Relaxed structures from a DFT study of Si on Ga's site at the As core of the 90° Shockley partial in GaAs (F-43m)

They can include metastable forms and reference structures, such as a clean host or a free molecule. Learned potentials proposed many of the starting structures, and made any amorphous part.

The defect in the dipole's cell (As288Ga287Si, charge -1), relaxed in r2SCAN:
576
Lattice="19.6274 -19.6999 0.0151 21.968 19.6999 -0.0305 0 0 16.0337" pbc="T T T"
As 20.433 -16.829 0.029
Ga 22.724 -16.002 0.023
As 15.676 -13.537 0.026
As 22.619 -13.547 0.014
Ga 17.996 -12.714 0.024
As 10.985 -10.273 0.035
As 17.965 -10.253 0.015
Ga 13.312 -9.424 0.009
Ga 20.285 -9.437 0.008
As 20.318 -6.977 0.004
Ga 29.464 -6.246 -0.002
Ga 8.596 -6.12 0.025
Ga 15.7 -6.142 0.003
As 8.504 -3.663 0.026
As 36.171 -3.716 0.04
Ga 3.806 -2.867 0.028
Ga 18.188 -2.867 -0.005
As 18.533 -0.423 -0.006
As 38.15 -0.428 0.014
Ga 1.104 0.412 0.05
As 35.433 2.814 0.018
Ga 37.736 3.703 0.012
Ga 16.643 3.757 -0.006
As 30.604 6.096 0.024
As 16.711 6.193 -0.002
As 23.584 6.162 -0.01
Ga 32.949 6.927 0.023
Ga 19.003 7.001 -0.01
Ga 25.916 6.971 -0.006
As 19.018 9.449 -0.003
As 25.948 9.434 -0.002
Ga 14.425 10.226 0.014
Ga 21.316 10.273 -0.006
Ga 28.274 10.256 0.011
As 21.273 12.728 -0.001
As 28.246 12.722 0
Ga 16.653 13.533 0.01
Ga 23.578 13.545 -0.004
As 23.468 16 -0.005
Ga 18.812 16.818 0.005
Ga 31.735 -2.995 0.103
As 3.447 -0.417 0.097
Ga 35.799 0.349 0.099
Ga 7.913 0.395 0.065
Ga 30.598 3.608 0.056
As 14.387 12.664 0.051
Ga 13.888 0.621 0.268
As 32.286 -0.7 0.449
Ga 11.646 0.61 1.304
Ga 12.177 -6.053 1.949
As 12.24 -3.571 1.856
As 28.74 -0.488 1.926
Ga 24.333 0.42 1.915
As 10.973 2.932 1.896
Ga 8.707 7.013 1.942
As 16.99 -16.815 2.03
Ga 19.292 -15.987 2.032
As 19.171 -13.535 2.024
As 26.049 -13.507 1.989
Ga 14.467 -12.762 2.034
Ga 21.476 -12.717 2.017
As 14.465 -10.274 2.021
As 21.435 -10.263 2.01
As 28.309 -10.256 1.98
Ga 30.619 -9.495 1.99
Ga 9.819 -9.398 2.037
Ga 16.797 -9.439 2.022
Ga 23.736 -9.438 2.005
As 30.609 -7.07 1.988
As 16.836 -6.969 2.022
As 23.758 -6.987 2
As 9.829 -6.904 2.023
Ga 19.173 -6.154 2.01
Ga 26.062 -6.182 1.989
As 5.024 -3.671 2.038
As 19.302 -3.692 2.011
As 26.145 -3.728 1.984
Ga 21.639 -2.858 1.991
Ga 28.448 -2.941 1.977
Ga 14.683 -2.809 1.978
As 21.972 -0.41 1.974
Ga 17.499 0.414 2.023
Ga 39.272 0.432 1.997
As 4.242 2.871 2.011
As 17.718 2.872 1.997
As 24.64 2.869 1.973
Ga 34.165 3.49 2.032
Ga 20.021 3.704 1.994
Ga 27.018 3.657 1.977
Ga 6.497 3.753 1.966
Ga 13.215 3.823 1.965
As 34.113 6.02 2.027
As 27.092 6.131 1.99
As 13.272 6.242 1.994
As 20.127 6.16 1.994
Ga 29.441 6.936 2.032
Ga 15.574 6.995 2.001
Ga 22.436 6.99 1.994
As 15.577 9.431 2.012
As 22.47 9.448 1.999
As 29.464 9.426 2.014
Ga 17.865 10.258 1.999
Ga 24.786 10.272 2
As 17.821 12.706 1.999
As 24.759 12.733 2.002
Ga 20.106 13.539 2.005
Ga 27.078 13.568 2.007
As 19.993 15.994 2.001
Ga 22.277 16.818 1.998
As 21.959 19.275 2.018
Ga 32.883 -6.227 2.085
As 32.836 -3.798 2.135
Ga 7.345 -2.794 2.072
Ga 35.063 -2.82 2.054
As 15.21 -0.399 2.057
As 34.637 -0.395 2.148
Ga 4.655 0.422 2.08
As 31.715 2.716 2.089
As 7.037 -0.34 2.211
Ga 31.046 0.307 2.245
As 11.756 -0.362 3.633
Ga 11.191 -2.75 3.916
Ga 27.638 0.391 3.888
Ga 9.861 3.802 3.926
As 9.85 6.234 3.938
As 20.444 -16.821 4.04
Ga 22.737 -15.996 4.034
As 15.684 -13.554 4.034
As 22.622 -13.544 4.021
Ga 18.004 -12.722 4.028
Ga 24.913 -12.722 4.009
As 10.983 -10.275 4.034
As 17.97 -10.263 4.021
As 24.866 -10.276 4.005
Ga 27.162 -9.476 3.989
Ga 13.303 -9.394 4.013
Ga 20.288 -9.442 4.014
As 20.321 -6.985 4.009
As 27.157 -7.045 3.992
As 13.321 -6.903 3.988
Ga 29.465 -6.325 3.988
Ga 22.634 -6.155 4.002
Ga 15.677 -6.111 4.023
Ga 8.673 -6.005 4.033
As 29.461 -3.914 3.966
As 36.225 -3.751 4.001
As 22.75 -3.7 3.995
As 15.774 -3.643 4.029
As 8.7 -3.497 4.039
Ga 3.784 -2.878 4.032
Ga 25.064 -2.88 3.984
Ga 18.156 -2.848 4.012
As 3.453 -0.421 4.034
As 25.336 -0.427 3.965
Ga 1.138 0.425 4.022
Ga 14.055 0.397 4.044
Ga 20.866 0.423 4.008
Si 35.955 0.363 3.955
As 28.154 2.816 4.003
As 35.497 2.762 4.043
As 14.287 2.871 3.952
As 21.155 2.875 3.993
As 7.578 2.997 3.995
Ga 16.581 3.688 3.994
Ga 23.489 3.703 3.981
Ga 37.798 3.689 4.016
As 16.681 6.144 4.002
As 23.596 6.166 3.991
Ga 32.946 6.927 4.012
Ga 12.14 7.023 3.996
Ga 18.979 6.971 3.998
Ga 25.929 6.985 3.99
As 12.131 9.449 3.997
As 19.006 9.425 4
As 25.969 9.457 3.998
Ga 14.435 10.22 4.02
Ga 21.305 10.256 4.003
Ga 28.301 10.298 4.009
As 14.414 12.651 4.044
As 21.267 12.712 4.005
As 28.305 12.783 4.005
Ga 16.684 13.502 4.01
Ga 23.57 13.534 4.004
As 23.455 15.988 4.003
Ga 18.846 16.813 4.017
As 18.518 -0.404 4.067
As 38.239 -0.391 4.07
Ga 30.586 3.578 4.079
As 30.602 6.075 4.056
Ga 31.682 -3.036 4.159
Ga 8.074 0.608 4.297
As 31.197 -0.631 4.636
Ga 10.312 0.599 5.33
As 28.897 -0.615 5.72
Ga 28.439 -3.011 5.949
As 34.898 -0.443 5.916
As 10.945 2.922 5.906
As 19.173 -13.532 6.038
As 26.049 -13.503 6.027
Ga 14.513 -12.709 6.033
Ga 21.479 -12.717 6.029
As 21.435 -10.262 6.021
As 28.313 -10.256 5.993
As 14.485 -10.24 6.014
Ga 30.615 -9.471 6.017
Ga 9.818 -9.401 6.034
Ga 16.814 -9.426 6.022
Ga 23.737 -9.439 6.007
As 16.85 -6.966 6.012
As 23.757 -6.989 6.006
As 30.611 -7.042 6.016
As 9.827 -6.907 6.035
Ga 19.182 -6.152 6.011
Ga 26.064 -6.196 5.997
Ga 12.172 -6.055 6.012
As 4.999 -3.7 6.028
As 19.308 -3.697 6.004
As 26.136 -3.75 5.991
As 12.226 -3.566 6.008
Ga 21.642 -2.863 5.999
Ga 35.111 -2.937 5.997
Ga 7.306 -2.814 6.023
As 21.97 -0.415 6.006
Ga 24.285 0.438 5.978
As 4.238 2.877 6.028
As 17.696 2.868 6.004
As 24.621 2.883 5.993
Ga 13.235 3.715 5.966
Ga 20.013 3.693 5.995
Ga 26.983 3.697 5.976
Ga 6.503 3.756 6.026
As 34.167 6.129 6.013
As 13.26 6.165 5.983
As 20.121 6.153 6.001
As 27.078 6.159 6.002
Ga 8.714 7.005 5.96
Ga 15.555 6.969 6.005
Ga 22.434 6.979 5.996
Ga 29.427 6.961 6.03
As 15.572 9.413 6.02
As 22.466 9.438 6.004
As 29.458 9.442 6.018
Ga 17.865 10.235 6.006
Ga 24.783 10.257 6.004
As 17.834 12.682 6.006
As 24.749 12.716 6.006
Ga 20.117 13.531 6.012
Ga 27.065 13.546 6.003
As 20.014 15.989 6.016
Ga 22.299 16.822 6.017
As 22.055 19.288 6.03
As 16.996 -16.811 6.07
Ga 19.3 -15.985 6.053
Ga 32.908 -6.263 6.065
As 32.88 -3.827 6.112
Ga 14.637 -2.78 6.055
As 6.755 -0.403 6.103
Ga 4.476 0.413 6.074
Ga 17.322 0.423 6.065
Ga 39.37 0.449 6.061
As 31.926 2.815 6.107
Ga 34.265 3.658 6.054
As 14.93 -0.33 6.195
Ga 32.6 0.434 6.328
As 10.201 -0.389 7.64
Ga 27.882 0.413 7.835
Ga 10.813 -2.776 7.917
As 25.488 -0.419 7.91
Ga 35.958 0.393 7.947
Ga 9.876 3.77 7.926
Ga 22.736 -15.993 8.047
As 15.685 -13.526 8.047
As 22.63 -13.536 8.033
Ga 18.007 -12.707 8.043
Ga 24.912 -12.677 8.019
As 10.982 -10.263 8.041
As 17.97 -10.247 8.032
As 24.881 -10.234 8.013
Ga 13.313 -9.42 8.021
Ga 20.29 -9.432 8.025
Ga 27.186 -9.435 7.997
As 20.321 -6.974 8.02
As 27.203 -6.988 8.002
As 13.351 -6.946 7.995
Ga 22.639 -6.151 8.011
Ga 29.509 -6.198 8.013
Ga 8.595 -6.119 8.04
Ga 15.699 -6.14 8.019
As 36.228 -3.779 8.009
As 8.503 -3.662 8.043
As 15.825 -3.683 8.011
As 22.759 -3.691 8.004
As 29.566 -3.742 7.993
Ga 18.183 -2.866 8.012
Ga 25.08 -2.861 7.985
As 18.528 -0.421 8.011
As 38.254 -0.434 8.031
Ga 20.846 0.427 7.991
As 7.633 2.877 8.006
As 21.14 2.877 8.004
As 28.189 2.853 7.955
As 14.362 3.001 8.003
Ga 23.474 3.71 7.995
Ga 37.77 3.719 8.041
Ga 16.643 3.756 8.009
As 30.605 6.098 8.03
As 9.844 6.204 7.958
As 16.711 6.192 8.011
As 23.581 6.165 8.006
Ga 32.945 6.943 8.018
Ga 12.141 6.982 7.984
Ga 19.003 7 8.008
Ga 25.914 6.975 8.009
As 12.134 9.413 7.99
As 19.019 9.448 8.016
As 25.946 9.437 8.014
Ga 14.43 10.213 8.026
Ga 21.318 10.267 8.011
Ga 28.273 10.258 8.023
As 21.279 12.722 8.018
As 28.245 12.723 8.015
Ga 16.685 13.478 8.007
Ga 23.583 13.541 8.017
As 23.477 15.995 8.021
Ga 18.855 16.799 8.024
As 20.449 -16.823 8.061
Ga 3.815 -2.87 8.051
As 3.481 -0.416 8.129
Ga 1.155 0.421 8.097
Ga 7.911 0.396 8.084
As 35.463 2.826 8.052
Ga 30.6 3.61 8.064
As 14.403 12.651 8.06
Ga 31.881 -3.013 8.175
Ga 13.888 0.619 8.284
As 32.457 -0.622 8.636
Ga 11.646 0.609 9.32
As 34.702 -0.605 9.794
As 12.239 -3.569 9.872
As 28.761 -0.473 9.897
Ga 24.323 0.427 9.928
As 10.973 2.93 9.912
As 19.173 -13.532 10.044
As 26.049 -13.507 10.008
Ga 14.47 -12.745 10.049
Ga 21.479 -12.714 10.034
As 14.464 -10.262 10.035
As 21.439 -10.259 10.026
As 28.306 -10.26 9.997
Ga 30.616 -9.509 10.005
Ga 9.818 -9.395 10.049
Ga 16.799 -9.433 10.038
Ga 23.741 -9.432 10.02
As 30.603 -7.084 10.004
As 16.836 -6.964 10.038
As 23.766 -6.981 10.013
As 9.828 -6.902 10.039
Ga 19.173 -6.151 10.025
Ga 26.072 -6.173 10.002
Ga 12.176 -6.052 9.965
As 19.299 -3.69 10.026
As 26.161 -3.717 9.989
Ga 35.1 -3.022 10.028
Ga 21.635 -2.856 10.003
Ga 28.467 -2.932 9.991
Ga 14.682 -2.808 9.996
As 21.966 -0.407 9.988
Ga 17.498 0.416 10.043
As 4.246 2.87 10.036
As 17.717 2.874 10.014
As 24.637 2.874 9.987
Ga 34.151 3.565 10.041
Ga 20.02 3.706 10.013
Ga 27.015 3.663 9.992
Ga 6.498 3.753 9.986
Ga 13.215 3.821 9.981
As 27.09 6.136 10.005
As 34.102 6.068 10.022
As 13.273 6.239 10.01
As 20.126 6.164 10.015
Ga 29.439 6.943 10.042
Ga 8.707 7.01 9.959
Ga 15.576 6.99 10.017
Ga 22.436 6.99 10.014
As 15.579 9.424 10.028
As 22.469 9.449 10.019
As 29.462 9.43 10.026
Ga 17.866 10.254 10.023
Ga 24.786 10.27 10.02
As 17.822 12.702 10.03
As 24.759 12.731 10.024
Ga 20.11 13.527 10.024
Ga 27.079 13.566 10.027
As 20 15.979 10.03
Ga 22.281 16.816 10.023
As 21.968 19.274 10.039
As 16.989 -16.815 10.065
Ga 19.292 -15.984 10.059
Ga 32.888 -6.303 10.106
As 5.026 -3.673 10.062
Ga 7.347 -2.796 10.093
As 15.21 -0.398 10.075
Ga 4.666 0.422 10.114
Ga 39.281 0.431 10.053
As 31.704 2.766 10.117
As 32.851 -3.876 10.202
As 7.045 -0.341 10.236
Ga 31.019 0.38 10.342
As 11.756 -0.361 11.651
Ga 11.192 -2.751 11.934
Ga 27.65 0.39 11.884
Ga 9.863 3.798 11.943
As 15.674 -13.544 12.049
As 22.619 -13.547 12.039
Ga 17.997 -12.72 12.044
Ga 24.91 -12.725 12.027
As 10.981 -10.265 12.049
As 17.968 -10.26 12.036
As 24.862 -10.279 12.021
Ga 27.158 -9.482 12.006
Ga 13.303 -9.388 12.031
Ga 20.287 -9.442 12.029
As 20.321 -6.984 12.023
As 27.15 -7.05 12.007
As 13.321 -6.899 12.005
Ga 29.46 -6.339 12.007
Ga 22.634 -6.155 12.014
Ga 15.678 -6.108 12.04
As 29.45 -3.928 11.978
As 22.748 -3.699 12.003
As 15.775 -3.642 12.046
Ga 25.062 -2.877 11.988
Ga 18.157 -2.846 12.029
As 25.342 -0.424 11.965
As 38.073 -0.43 11.985
Ga 20.869 0.423 12.028
Ga 35.687 0.402 12.008
As 28.149 2.82 12.016
As 14.287 2.872 11.97
As 21.156 2.876 12.01
As 35.413 2.851 12.032
As 7.58 2.994 12.014
Ga 16.581 3.689 12.013
Ga 23.491 3.703 12
Ga 37.747 3.696 12.024
As 16.681 6.145 12.021
As 9.849 6.229 11.955
As 23.598 6.166 12.01
Ga 32.939 6.941 12.033
Ga 12.139 7.016 12.012
Ga 18.978 6.975 12.02
Ga 25.931 6.983 12.011
As 12.128 9.441 12.013
As 19.002 9.431 12.027
As 25.971 9.455 12.018
Ga 14.436 10.198 12.04
Ga 21.303 10.257 12.024
Ga 28.303 10.296 12.027
As 21.263 12.712 12.031
As 28.307 12.781 12.023
Ga 16.672 13.506 12.041
Ga 23.566 13.533 12.025
As 23.451 15.987 12.028
Ga 18.83 16.817 12.026
As 20.441 -16.826 12.062
Ga 22.733 -15.998 12.055
Ga 8.675 -6.009 12.053
As 36.204 -3.744 12.074
As 8.701 -3.5 12.058
Ga 3.781 -2.879 12.054
As 3.441 -0.424 12.058
As 18.52 -0.403 12.086
Ga 1.119 0.417 12.055
Ga 14.055 0.397 12.062
Ga 30.567 3.614 12.114
As 30.593 6.1 12.071
As 14.414 12.623 12.074
Ga 31.666 -3.054 12.197
Ga 8.077 0.606 12.32
As 31.141 -0.645 12.617
Ga 10.314 0.598 13.351
As 28.864 -0.643 13.725
As 10.947 2.922 13.925
As 26.044 -13.509 14.044
Ga 21.466 -12.727 14.044
As 21.426 -10.271 14.036
As 28.304 -10.268 14.01
As 14.482 -10.238 14.032
Ga 30.606 -9.487 14.032
Ga 16.812 -9.426 14.039
Ga 23.727 -9.448 14.023
As 30.591 -7.064 14.035
As 16.85 -6.966 14.029
As 23.745 -6.999 14.02
Ga 19.183 -6.152 14.027
Ga 26.05 -6.209 14.012
Ga 12.174 -6.055 14.031
As 26.105 -3.762 13.998
As 4.999 -3.702 14.046
As 19.311 -3.697 14.019
As 12.228 -3.567 14.027
Ga 28.406 -3.044 13.962
Ga 21.647 -2.864 14.014
Ga 7.306 -2.815 14.041
As 21.983 -0.417 14.021
Ga 24.304 0.433 13.994
Ga 39.212 0.415 14.02
As 4.238 2.873 14.045
As 17.697 2.869 14.022
As 24.623 2.879 14.011
Ga 13.236 3.717 13.985
Ga 20.015 3.692 14.013
Ga 26.985 3.688 14.002
Ga 6.502 3.752 14.042
As 34.152 6.143 14.038
As 13.259 6.166 14.002
As 20.122 6.153 14.019
As 27.082 6.153 14.022
Ga 8.709 6.997 13.975
Ga 15.555 6.969 14.027
Ga 22.436 6.978 14.016
As 15.569 9.411 14.046
As 22.467 9.438 14.024
As 29.458 9.444 14.039
Ga 17.856 10.252 14.032
Ga 24.783 10.255 14.022
As 17.814 12.703 14.046
As 24.749 12.715 14.024
Ga 20.1 13.54 14.032
Ga 27.065 13.544 14.021
As 19.987 15.996 14.036
Ga 22.272 16.828 14.03
As 21.952 19.286 14.023
As 16.953 -16.825 14.064
Ga 19.265 -16.001 14.06
As 19.158 -13.544 14.052
Ga 14.502 -12.707 14.051
Ga 9.821 -9.406 14.059
As 9.829 -6.911 14.055
Ga 32.884 -6.284 14.081
As 32.832 -3.866 14.143
Ga 35.029 -2.897 14.065
Ga 14.639 -2.78 14.074
As 6.752 -0.405 14.122
As 34.717 -0.444 14.053
Ga 4.472 0.41 14.092
Ga 17.324 0.423 14.083
As 31.884 2.833 14.115
Ga 34.22 3.676 14.065
Ga 29.427 6.965 14.058
As 14.931 -0.329 14.213
Ga 32.39 0.424 14.382
As 10.202 -0.39 15.658
Ga 10.815 -2.777 15.935
As 25.502 -0.427 15.931
Ga 27.907 0.396 15.873
Ga 9.877 3.771 15.943
Ga 24.901 -12.69 16.035
As 24.864 -10.251 16.03
Ga 27.166 -9.46 16.014
As 27.167 -7.023 16.019
As 13.353 -6.949 16.014
Ga 22.635 -6.154 16.029
As 29.475 -3.819 16.004
As 15.829 -3.685 16.028
As 22.756 -3.694 16.022
Ga 25.078 -2.868 16.007
Ga 20.855 0.423 16.007
As 28.192 2.842 15.978
As 7.634 2.877 16.022
As 21.143 2.873 16.02
As 14.363 3.002 16.021
Ga 23.477 3.705 16.015
As 9.843 6.205 15.975
Ga 12.14 6.986 16.003
As 12.132 9.416 16.009
